Relaxed point defects in Hf9Mo4Ni (P63/mmc)

Each is one defect in a periodic cell, named by the atoms that it adds and removes. Nearby atoms may have rearranged, and its site needn't be the most stable one. Unless it was free, the lattice is the bulk crystal's, which may come from another functional.

One interstitial O atom (Hf18Mo8Ni2O), relaxed in r2SCAN with the lattice free:
29
Lattice="0 0.0067 -8.4433 -4.3263 -7.4997 0.006 -8.6525 0 0" pbc="T T T"
Hf -4.324 -4.456 -7.984
Hf -6.019 -1.468 -8.007
Hf -2.63 -1.468 -8.007
Hf -10.271 -4.034 -6.363
Hf -7.03 -4.034 -6.363
Mo -8.651 -1.646 -6.384
Hf -8.651 -6.843 -6.342
Mo -11.542 -6.644 -6.348
Mo -5.759 -6.644 -6.348
Ni -4.324 -2.5 -6.336
Hf -6.055 -1.475 -4.751
Hf -2.593 -1.475 -4.751
Hf -4.324 -4.469 -4.715
Mo -4.324 -7.468 -4.249
Hf -10.382 -5.961 -3.754
Hf -6.92 -5.961 -3.754
Hf -8.651 -2.966 -3.79
Ni -8.651 -4.936 -2.169
Mo -7.216 -0.792 -2.157
Mo -1.433 -0.792 -2.157
Hf -4.324 -0.593 -2.163
Mo -4.324 -5.79 -2.121
Hf -5.945 -3.402 -2.142
Hf -2.704 -3.402 -2.142
Hf -10.345 -5.967 -0.498
Hf -6.956 -5.967 -0.498
Hf -8.651 -2.979 -0.52
O -8.651 -7.471 -0.028
Mo -4.324 -7.471 -0.028
